Relaxed structures from a DFT study of an adatom of H on free-standing monolayer MoSi2N4

They can include metastable forms and reference structures, such as a clean host or a free molecule. Learned potentials proposed many of the starting structures, and made any amorphous part.

A slab (HMo36N144Si72, net moment 1 μB), relaxed in HSE06:
253
Lattice="17.2989 0 0 -8.6494 14.9813 0 0 0 23" pbc="T T F"
N 1.443 0.832 7.502
N 4.325 0.833 7.507
N 7.208 0.833 7.507
N 10.091 0.832 7.507
N 12.973 0.832 7.502
N 15.858 0.832 7.502
N 0.001 3.33 7.503
N 2.884 3.33 7.506
N 5.766 3.329 7.508
N 8.649 3.329 7.507
N 11.532 3.329 7.507
N 14.415 3.33 7.503
N -1.441 5.828 7.504
N 1.442 5.826 7.507
N 4.325 5.826 7.508
N 7.208 5.826 7.508
N 10.091 5.826 7.508
N 12.974 5.826 7.507
N -2.883 8.323 7.506
N 0 8.323 7.506
N 2.884 8.323 7.507
N 5.766 8.322 7.507
N 8.649 8.323 7.508
N 11.532 8.323 7.507
N -4.325 10.819 7.506
N -1.441 10.82 7.506
N 1.441 10.819 7.506
N 4.325 10.819 7.507
N 7.208 10.819 7.507
N 10.091 10.819 7.507
N -5.765 13.316 7.504
N -2.883 13.316 7.506
N 0 13.317 7.506
N 2.882 13.316 7.504
N 5.766 13.315 7.502
N 8.65 13.316 7.503
Si 0.002 1.665 7.995
Si 2.884 1.665 8.002
Si 5.767 1.665 8.005
Si 8.649 1.665 8.005
Si 11.531 1.665 8.002
Si 14.415 1.665 7.995
Si -1.442 4.163 7.997
Si 1.443 4.162 8.002
Si 4.326 4.162 8.005
Si 7.208 4.162 8.006
Si 10.09 4.162 8.005
Si 12.973 4.162 8.002
Si -2.883 6.659 8.003
Si 0 6.66 8.003
Si 2.884 6.659 8.005
Si 5.767 6.658 8.006
Si 8.649 6.658 8.006
Si 11.532 6.659 8.005
Si -4.325 9.155 8.004
Si -1.442 9.156 8.004
Si 1.442 9.155 8.004
Si 4.325 9.154 8.005
Si 7.208 9.154 8.005
Si 10.091 9.154 8.005
Si -5.766 11.651 8.003
Si -2.883 11.652 8.004
Si 0 11.652 8.004
Si 2.882 11.651 8.003
Si 5.766 11.651 8.003
Si 8.65 11.651 8.002
Si -7.206 14.148 7.997
Si -4.324 14.149 8.003
Si -1.442 14.149 8.004
Si 1.441 14.149 8.003
Si 4.323 14.148 7.997
Si 7.208 14.148 7.995
N 0.005 1.668 9.731
N 2.882 1.668 9.738
N 5.766 1.664 9.739
N 8.651 1.666 9.739
N 11.531 1.668 9.738
N 14.413 1.664 9.731
N -1.443 4.165 9.732
N 1.444 4.159 9.738
N 4.326 4.162 9.74
N 7.206 4.163 9.739
N 10.091 4.16 9.739
N 12.974 4.162 9.738
N -2.883 6.657 9.737
N 0.002 6.66 9.737
N 2.882 6.659 9.739
N 5.767 6.656 9.74
N 8.651 6.659 9.739
N 11.53 6.659 9.739
N -4.324 9.156 9.738
N -1.443 9.156 9.738
N 1.442 9.153 9.738
N 4.327 9.156 9.739
N 7.206 9.156 9.739
N 10.09 9.153 9.739
N 5.768 11.649 9.738
N -5.768 11.652 9.737
N -2.883 11.65 9.737
N 0.001 11.653 9.737
N 2.882 11.652 9.737
N 8.649 11.652 9.738
N -7.206 14.146 9.732
N 1.441 14.147 9.737
N 4.325 14.149 9.732
N 7.206 14.147 9.731
N -4.323 14.15 9.737
N -1.443 14.15 9.738
Mo 2.885 0.001 10.964
Mo 5.767 0 10.967
Mo 8.649 0 10.967
Mo 11.531 0 10.964
Mo -1.441 2.501 10.952
Mo 1.444 2.498 10.966
Mo 4.326 2.497 10.968
Mo 7.208 2.497 10.968
Mo 10.09 2.497 10.968
Mo 12.973 2.498 10.966
Mo -2.884 4.995 10.965
Mo 0.002 4.995 10.965
Mo 2.884 4.994 10.968
Mo 5.767 4.994 10.969
Mo 8.649 4.994 10.968
Mo 11.532 4.994 10.968
Mo -4.325 7.491 10.967
Mo -1.442 7.491 10.966
Mo 1.442 7.491 10.967
Mo 4.325 7.49 10.968
Mo 7.208 7.49 10.969
Mo 10.091 7.49 10.968
Mo -5.766 9.987 10.967
Mo -2.883 9.987 10.966
Mo 0 9.987 10.966
Mo 2.883 9.987 10.967
Mo 5.766 9.986 10.968
Mo 8.649 9.986 10.968
Mo -7.207 12.483 10.964
Mo -4.324 12.484 10.966
Mo -1.441 12.484 10.966
Mo 1.441 12.484 10.966
Mo 4.324 12.483 10.964
Mo 7.208 12.483 10.967
Mo -8.646 14.98 10.952
Mo 5.763 14.979 10.952
N -0.018 1.654 12.188
N 2.881 1.664 12.198
N 5.766 1.662 12.197
N 8.651 1.665 12.197
N 11.532 1.664 12.197
N 14.437 1.651 12.188
N -1.443 4.159 12.19
N 1.44 4.16 12.198
N 4.326 4.162 12.198
N 7.206 4.162 12.198
N 10.091 4.16 12.198
N 12.978 4.163 12.198
N -2.883 6.656 12.196
N 0.001 6.658 12.196
N 2.881 6.659 12.198
N 5.766 6.657 12.198
N 8.651 6.659 12.198
N 11.531 6.659 12.197
N -4.323 9.156 12.196
N -1.443 9.156 12.196
N 1.442 9.154 12.196
N 4.326 9.156 12.197
N 7.206 9.156 12.198
N 10.091 9.154 12.197
N -5.768 11.653 12.195
N -2.883 11.65 12.195
N 0.001 11.653 12.195
N 2.882 11.653 12.195
N 5.766 11.652 12.197
N 8.652 11.654 12.198
N -7.211 14.149 12.19
N -1.443 14.15 12.196
N 1.442 14.147 12.195
N -4.324 14.15 12.195
N 4.329 14.151 12.19
N 7.206 14.174 12.189
Si 0.073 1.708 13.877
Si 2.902 1.669 13.926
Si 5.771 1.665 13.928
Si 8.645 1.665 13.928
Si 11.514 1.669 13.926
Si 14.342 1.708 13.877
Si -1.442 4.173 13.914
Si 1.454 4.176 13.927
Si 4.33 4.165 13.929
Si 7.208 4.162 13.929
Si 10.086 4.165 13.928
Si 12.961 4.176 13.927
Si -2.884 6.663 13.926
Si 0.001 6.663 13.926
Si 2.886 6.662 13.929
Si 5.767 6.658 13.929
Si 8.649 6.658 13.929
Si 11.53 6.662 13.928
Si 7.208 9.149 13.929
Si -4.324 9.155 13.927
Si -1.442 9.157 13.927
Si 1.441 9.155 13.927
Si 4.323 9.151 13.928
Si 10.093 9.151 13.928
Si -5.763 11.649 13.925
Si 2.879 11.649 13.925
Si 5.76 11.633 13.926
Si 8.655 11.634 13.926
Si -2.882 11.651 13.926
Si -0.001 11.651 13.927
Si -7.198 14.143 13.913
Si -4.32 14.147 13.925
Si -1.442 14.148 13.927
Si 1.437 14.147 13.925
Si 4.315 14.143 13.913
Si 7.207 14.065 13.878
N 1.444 0.832 14.431
N 4.328 0.83 14.432
N 7.208 0.831 14.431
N 10.087 0.83 14.432
N 12.972 0.832 14.43
N 0.001 3.332 14.432
N 2.885 3.33 14.433
N 5.767 3.328 14.431
N 8.649 3.329 14.431
N 11.531 3.33 14.432
N 14.415 3.331 14.432
N -1.441 5.825 14.428
N 1.442 5.83 14.433
N 4.325 5.827 14.431
N 7.208 5.826 14.431
N 10.091 5.827 14.431
N 12.974 5.83 14.433
N -2.882 8.323 14.429
N -0.001 8.323 14.429
N 2.882 8.323 14.431
N 5.766 8.322 14.431
N 8.65 8.322 14.431
N 11.534 8.323 14.431
N -4.324 10.82 14.429
N -1.441 10.82 14.429
N 1.441 10.82 14.429
N 4.321 10.817 14.432
N 7.208 10.818 14.431
N 10.095 10.817 14.432
N -5.767 13.317 14.427
N -2.883 13.316 14.429
N 0 13.316 14.429
N 2.884 13.317 14.427
N 5.765 13.313 14.431
N 8.651 13.314 14.43
N 15.857 0.834 14.474
H 15.856 0.839 15.498

A slab (HMo36N144Si72, charge -1), relaxed in r2SCAN+rVV10:
253
Lattice="17.3378 0 0 -8.6689 15.015 0 0 0 23" pbc="T T F"
N 1.445 0.834 7.022
N 4.334 0.834 7.024
N 7.224 0.835 7.024
N 10.113 0.835 7.024
N 13.003 0.834 7.022
N 15.893 0.84 7.003
N 0 3.339 7.02
N 2.89 3.337 7.023
N 5.779 3.337 7.024
N 8.668 3.337 7.024
N 11.558 3.337 7.023
N 14.448 3.339 7.019
N -1.445 5.841 7.021
N 1.445 5.84 7.022
N 4.335 5.839 7.024
N 7.224 5.839 7.024
N 10.113 5.839 7.024
N 13.003 5.84 7.022
N -2.89 8.342 7.021
N 0 8.342 7.021
N 2.889 8.341 7.022
N 5.779 8.342 7.023
N 8.669 8.342 7.024
N 11.558 8.341 7.022
N -4.334 10.844 7.021
N -1.445 10.844 7.021
N 1.444 10.844 7.021
N 4.333 10.843 7.02
N 7.224 10.844 7.022
N 10.115 10.843 7.02
N -5.778 13.346 7.02
N -2.89 13.347 7.023
N -0.001 13.347 7.022
N 2.888 13.346 7.02
N 5.774 13.344 7.003
N 8.674 13.344 7.003
Si -0.002 1.668 7.526
Si 2.887 1.667 7.527
Si 5.778 1.668 7.526
Si 8.669 1.668 7.526
Si 11.56 1.667 7.527
Si 14.45 1.668 7.525
Si -1.445 4.17 7.523
Si 1.443 4.17 7.525
Si 4.333 4.17 7.526
Si 7.224 4.171 7.526
Si 10.114 4.17 7.526
Si 13.004 4.17 7.525
Si -2.89 6.673 7.524
Si 0 6.673 7.524
Si 2.889 6.674 7.525
Si 5.779 6.674 7.526
Si 8.669 6.674 7.526
Si 11.559 6.674 7.525
Si -4.335 9.176 7.524
Si -1.445 9.176 7.524
Si 1.445 9.176 7.524
Si 4.334 9.177 7.525
Si 7.224 9.178 7.527
Si 10.113 9.177 7.526
Si -5.78 11.679 7.524
Si -2.89 11.678 7.524
Si 0 11.678 7.524
Si 2.89 11.679 7.524
Si 5.779 11.68 7.526
Si 8.669 11.681 7.526
Si -7.226 14.179 7.526
Si -4.336 14.18 7.526
Si -1.445 14.181 7.525
Si 1.446 14.18 7.525
Si 4.336 14.179 7.526
Si 7.224 14.181 7.493
N 7.224 14.181 9.213
N -0.005 1.669 9.253
N 2.888 1.668 9.258
N 5.778 1.668 9.258
N 8.669 1.668 9.258
N 11.56 1.668 9.258
N 14.453 1.669 9.253
N -1.445 4.172 9.254
N 1.444 4.17 9.256
N 4.334 4.17 9.258
N 7.224 4.171 9.258
N 10.114 4.17 9.258
N 13.004 4.17 9.256
N -2.89 6.674 9.256
N 0 6.674 9.255
N 2.889 6.674 9.256
N 5.779 6.674 9.258
N 8.668 6.674 9.258
N 11.559 6.674 9.257
N -4.334 9.176 9.256
N -1.445 9.176 9.256
N 1.444 9.176 9.256
N 4.335 9.177 9.256
N 7.224 9.177 9.258
N 10.113 9.177 9.256
N -5.778 11.678 9.255
N -2.889 11.678 9.256
N -0.001 11.678 9.256
N 2.888 11.678 9.255
N 5.776 11.682 9.254
N 8.672 11.682 9.254
N -7.226 14.176 9.254
N -4.336 14.181 9.257
N -1.445 14.181 9.257
N 1.446 14.181 9.256
N 4.336 14.176 9.254
Mo 2.884 -0.001 10.502
Mo 5.778 -0.001 10.501
Mo 8.67 -0.001 10.501
Mo 11.564 -0.001 10.502
Mo -1.445 2.501 10.5
Mo 1.441 2.499 10.501
Mo 4.332 2.501 10.502
Mo 7.224 2.502 10.502
Mo 10.116 2.501 10.502
Mo 13.007 2.499 10.501
Mo -2.889 5.005 10.5
Mo -0.001 5.005 10.5
Mo 2.888 5.004 10.501
Mo 5.779 5.005 10.502
Mo 8.669 5.005 10.502
Mo 11.56 5.004 10.501
Mo -4.334 7.508 10.501
Mo -1.445 7.508 10.5
Mo 1.444 7.508 10.5
Mo 4.334 7.509 10.501
Mo 7.224 7.51 10.503
Mo 10.113 7.509 10.501
Mo -5.78 10.011 10.501
Mo -2.89 10.01 10.501
Mo 0 10.01 10.501
Mo 2.89 10.011 10.5
Mo 5.781 10.015 10.502
Mo 8.667 10.015 10.502
Mo -7.226 12.513 10.501
Mo -4.335 12.512 10.501
Mo -1.445 12.512 10.501
Mo 1.445 12.512 10.5
Mo 4.336 12.513 10.501
Mo 7.224 12.543 10.492
Mo 5.806 15 10.492
Mo 8.642 15 10.491
N -0.013 1.658 11.748
N 2.885 1.666 11.747
N 5.778 1.668 11.746
N 8.669 1.668 11.746
N 11.563 1.666 11.746
N 14.461 1.658 11.748
N -1.445 4.173 11.743
N 1.444 4.171 11.744
N 4.333 4.171 11.746
N 7.224 4.171 11.747
N 10.115 4.171 11.746
N 13.004 4.171 11.744
N -2.89 6.674 11.745
N 0 6.674 11.745
N 2.889 6.674 11.745
N 5.779 6.675 11.746
N 8.669 6.674 11.746
N 11.559 6.674 11.745
N -4.334 9.176 11.745
N -1.445 9.176 11.746
N 1.444 9.176 11.745
N 4.334 9.176 11.744
N 7.224 9.181 11.747
N 10.113 9.176 11.744
N -5.778 11.678 11.744
N -2.89 11.678 11.746
N 0 11.678 11.745
N 2.888 11.677 11.744
N 5.782 11.694 11.748
N 8.666 11.694 11.748
N -7.24 14.175 11.749
N -4.335 14.181 11.744
N -1.445 14.181 11.745
N 1.445 14.181 11.744
N 4.35 14.175 11.748
N 7.224 14.181 11.674
Si -0.017 1.646 13.475
Si 14.464 1.646 13.474
Si 2.88 1.663 13.479
Si 5.776 1.667 13.479
Si 8.671 1.667 13.479
Si 11.567 1.663 13.479
Si -1.445 4.164 13.477
Si 1.439 4.166 13.476
Si 4.331 4.169 13.478
Si 7.224 4.171 13.479
Si 10.116 4.169 13.478
Si 13.008 4.166 13.476
Si -2.889 6.671 13.478
Si -0.001 6.671 13.478
Si 2.889 6.674 13.478
Si 5.779 6.677 13.479
Si 8.669 6.676 13.479
Si 11.559 6.674 13.478
Si -4.336 9.177 13.479
Si -1.445 9.176 13.478
Si 1.446 9.177 13.478
Si 4.336 9.183 13.476
Si 7.224 9.186 13.479
Si 10.112 9.183 13.476
Si -5.785 11.682 13.478
Si -2.892 11.679 13.479
Si 0.002 11.679 13.478
Si 2.896 11.682 13.478
Si 5.79 11.704 13.475
Si 8.657 11.703 13.475
Si -7.252 14.178 13.475
Si -4.342 14.179 13.476
Si -1.445 14.18 13.478
Si 1.452 14.179 13.476
Si 4.362 14.178 13.475
N 1.438 0.831 13.982
N 4.332 0.834 13.978
N 7.224 0.834 13.979
N 10.116 0.834 13.978
N 13.01 0.83 13.982
N 0 3.332 13.97
N 2.888 3.335 13.978
N 5.778 3.337 13.979
N 8.669 3.336 13.979
N 11.56 3.335 13.978
N 14.448 3.331 13.97
N -1.445 5.838 13.978
N 1.445 5.838 13.978
N 4.334 5.839 13.979
N 7.224 5.84 13.979
N 10.113 5.839 13.979
N 13.003 5.838 13.978
N -2.89 8.341 13.979
N 0 8.341 13.979
N 2.891 8.342 13.978
N 5.78 8.344 13.978
N 8.668 8.344 13.978
N 11.557 8.342 13.978
N -4.336 10.845 13.979
N -1.445 10.845 13.979
N 1.446 10.845 13.978
N 4.339 10.847 13.97
N 10.109 10.847 13.97
N 7.224 10.851 13.983
N -5.784 13.349 13.971
N -2.891 13.348 13.978
N 0.001 13.347 13.978
N 2.894 13.349 13.97
N 15.893 0.86 14.053
N 5.757 13.334 14.052
N 8.691 13.334 14.053
Si 7.224 14.181 14.517
H 7.223 14.18 15.997

A slab (HMo36N144Si72, charge -1), relaxed in HSE06:
253
Lattice="17.2989 0 0 -8.6494 14.9813 0 0 0 23" pbc="T T F"
N 1.442 0.832 7.028
N 4.324 0.832 7.03
N 7.208 0.833 7.03
N 10.091 0.832 7.03
N 12.974 0.832 7.028
N 15.857 0.838 7.008
N 0 3.331 7.026
N 2.883 3.329 7.03
N 5.766 3.329 7.03
N 8.649 3.329 7.03
N 11.532 3.329 7.03
N 14.415 3.331 7.026
N -1.442 5.827 7.028
N 1.442 5.826 7.029
N 4.325 5.826 7.03
N 7.208 5.826 7.03
N 10.091 5.826 7.03
N 12.974 5.826 7.029
N -2.883 8.323 7.028
N 0 8.323 7.028
N 2.883 8.323 7.029
N 5.766 8.323 7.03
N 8.649 8.323 7.03
N 11.532 8.323 7.029
N -4.324 10.819 7.028
N -1.442 10.82 7.028
N 1.441 10.819 7.028
N 4.323 10.819 7.026
N 7.208 10.82 7.028
N 10.092 10.819 7.026
N -5.765 13.316 7.026
N -2.883 13.317 7.029
N 0 13.317 7.029
N 2.882 13.316 7.026
N 5.762 13.314 7.008
N 8.654 13.314 7.008
Si -0.002 1.664 7.533
Si 2.881 1.663 7.534
Si 5.765 1.664 7.534
Si 8.65 1.664 7.534
Si 11.535 1.663 7.534
Si 14.418 1.664 7.533
Si -1.442 4.16 7.532
Si 1.44 4.16 7.533
Si 4.324 4.161 7.534
Si 7.208 4.161 7.534
Si 10.092 4.161 7.534
Si 12.976 4.16 7.533
Si -2.883 6.658 7.532
Si 0 6.658 7.532
Si 2.883 6.658 7.533
Si 5.766 6.659 7.534
Si 8.649 6.659 7.534
Si 11.533 6.659 7.533
Si -4.325 9.156 7.532
Si -1.442 9.155 7.532
Si 1.442 9.156 7.532
Si 4.325 9.157 7.533
Si 7.208 9.158 7.535
Si 10.091 9.157 7.533
Si -5.767 11.653 7.532
Si -2.884 11.652 7.532
Si 0 11.652 7.532
Si 2.884 11.653 7.532
Si 5.766 11.655 7.533
Si 8.65 11.655 7.533
Si -7.21 14.148 7.533
Si -4.327 14.148 7.533
Si -1.442 14.149 7.533
Si 1.443 14.148 7.533
Si 4.327 14.148 7.533
Si 7.208 14.149 7.5
N 7.207 14.149 9.221
N -0.005 1.665 9.261
N 2.881 1.664 9.266
N 5.765 1.664 9.265
N 8.65 1.664 9.265
N 11.534 1.663 9.265
N 14.421 1.665 9.261
N -1.442 4.162 9.263
N 1.441 4.16 9.264
N 4.324 4.161 9.266
N 7.208 4.161 9.266
N 10.092 4.161 9.265
N 12.975 4.16 9.264
N -2.883 6.659 9.264
N 0 6.659 9.264
N 2.883 6.658 9.265
N 5.766 6.659 9.266
N 8.649 6.659 9.266
N 11.533 6.658 9.264
N -4.324 9.155 9.264
N -1.442 9.155 9.264
N 1.441 9.155 9.264
N 4.326 9.157 9.264
N 7.208 9.157 9.266
N 10.09 9.157 9.264
N -5.766 11.652 9.263
N -2.883 11.652 9.264
N 0 11.652 9.264
N 2.883 11.652 9.263
N 5.763 11.656 9.261
N 8.653 11.657 9.261
N -7.21 14.144 9.261
N -4.327 14.149 9.264
N -1.442 14.149 9.264
N 1.443 14.149 9.264
N 4.327 14.144 9.261
Mo 2.877 -0.001 10.497
Mo 5.765 -0.001 10.496
Mo 8.651 -0.001 10.496
Mo 11.538 -0.001 10.497
Mo -1.442 2.494 10.496
Mo 1.438 2.492 10.497
Mo 4.322 2.495 10.497
Mo 7.208 2.496 10.497
Mo 10.094 2.495 10.497
Mo 12.978 2.492 10.497
Mo -2.883 4.993 10.495
Mo -0.001 4.993 10.495
Mo 2.882 4.993 10.496
Mo 5.766 4.994 10.497
Mo 8.65 4.994 10.497
Mo 11.534 4.993 10.496
Mo -4.325 7.491 10.496
Mo -1.442 7.491 10.496
Mo 1.441 7.491 10.496
Mo 4.325 7.492 10.496
Mo 7.208 7.494 10.497
Mo 10.091 7.492 10.496
Mo -5.767 9.988 10.495
Mo -2.883 9.988 10.496
Mo 0 9.988 10.496
Mo 2.884 9.988 10.495
Mo 5.768 9.993 10.497
Mo 8.647 9.993 10.497
Mo -7.21 12.486 10.496
Mo -4.326 12.484 10.495
Mo -1.442 12.484 10.496
Mo 1.443 12.484 10.495
Mo 4.327 12.485 10.495
Mo 7.208 12.516 10.486
Mo 5.794 14.966 10.486
Mo 8.622 14.966 10.486
N -0.014 1.653 11.731
N 2.879 1.662 11.729
N 5.765 1.664 11.728
N 8.65 1.664 11.728
N 11.537 1.662 11.728
N 14.429 1.653 11.731
N -1.442 4.162 11.725
N 1.441 4.161 11.726
N 4.323 4.161 11.728
N 7.208 4.161 11.728
N 10.092 4.161 11.728
N 12.975 4.161 11.726
N -2.883 6.658 11.727
N 0 6.658 11.727
N 2.883 6.659 11.727
N 5.766 6.66 11.728
N 8.65 6.66 11.728
N 11.533 6.659 11.727
N -4.325 9.155 11.727
N -1.442 9.155 11.727
N 1.441 9.155 11.727
N 4.325 9.156 11.726
N 7.208 9.16 11.729
N 10.091 9.156 11.726
N -5.765 11.652 11.725
N -2.883 11.652 11.727
N 0 11.652 11.727
N 2.882 11.652 11.725
N 5.77 11.67 11.731
N 8.646 11.67 11.731
N -7.225 14.143 11.731
N -4.326 14.149 11.726
N -1.442 14.149 11.727
N 1.443 14.149 11.726
N 4.342 14.143 11.731
N 7.208 14.149 11.656
Si -0.018 1.641 13.459
Si 14.433 1.641 13.458
Si 2.874 1.659 13.462
Si 5.763 1.663 13.461
Si 8.652 1.663 13.461
Si 11.542 1.659 13.462
Si -1.442 4.154 13.46
Si 1.436 4.155 13.458
Si 4.322 4.16 13.461
Si 7.208 4.161 13.461
Si 10.094 4.16 13.46
Si 12.98 4.156 13.458
Si -2.883 6.656 13.46
Si 0 6.656 13.46
Si 2.882 6.659 13.46
Si 5.766 6.662 13.461
Si 8.649 6.662 13.461
Si 11.533 6.659 13.46
Si -4.327 9.157 13.46
Si -1.442 9.155 13.46
Si 1.443 9.157 13.46
Si 4.327 9.163 13.458
Si 7.208 9.166 13.462
Si 10.089 9.163 13.458
Si -5.773 11.656 13.46
Si -2.885 11.653 13.46
Si 0.002 11.653 13.46
Si 2.89 11.656 13.46
Si 5.778 11.678 13.459
Si 8.638 11.679 13.459
Si -7.237 14.146 13.459
Si -4.333 14.147 13.458
Si -1.442 14.148 13.46
Si 1.449 14.147 13.458
Si 4.353 14.146 13.458
N 1.435 0.829 13.967
N 4.322 0.832 13.962
N 7.208 0.832 13.962
N 10.094 0.832 13.962
N 12.981 0.829 13.967
N 15.857 0.858 14.043
N 0 3.323 13.954
N 2.881 3.327 13.962
N 5.766 3.329 13.962
N 8.65 3.329 13.962
N 11.534 3.327 13.961
N 14.416 3.323 13.955
N -1.442 5.824 13.962
N 1.442 5.824 13.961
N 4.325 5.826 13.962
N 7.208 5.827 13.962
N 10.091 5.826 13.962
N 12.974 5.824 13.961
N -2.884 8.323 13.962
N 0.001 8.323 13.962
N 2.885 8.324 13.961
N 5.767 8.326 13.962
N 8.648 8.326 13.962
N 11.531 8.324 13.961
N -4.327 10.821 13.962
N -1.442 10.82 13.962
N 1.443 10.821 13.961
N 4.33 10.823 13.954
N 7.208 10.827 13.967
N 10.086 10.823 13.954
N -5.772 13.32 13.954
N -2.885 13.318 13.961
N 0.002 13.318 13.961
N 2.888 13.319 13.954
N 5.744 13.304 14.043
N 8.672 13.305 14.044
Si 7.207 14.149 14.511
H 7.207 14.148 15.992
